Relaxed crystal structures

NbRuB (Cmcm), relaxed in r2SCAN:
{"group": "Cmcm", "cell": {"a": 3.279, "b": 14.481, "c": 3.118}, "sites": [["Nb", "4c", 0, 0.4093, 0.25], ["Ru", "4c", 0, 0.1963, 0.25], ["B", "4c", 0, 0.0329, 0.25]]}
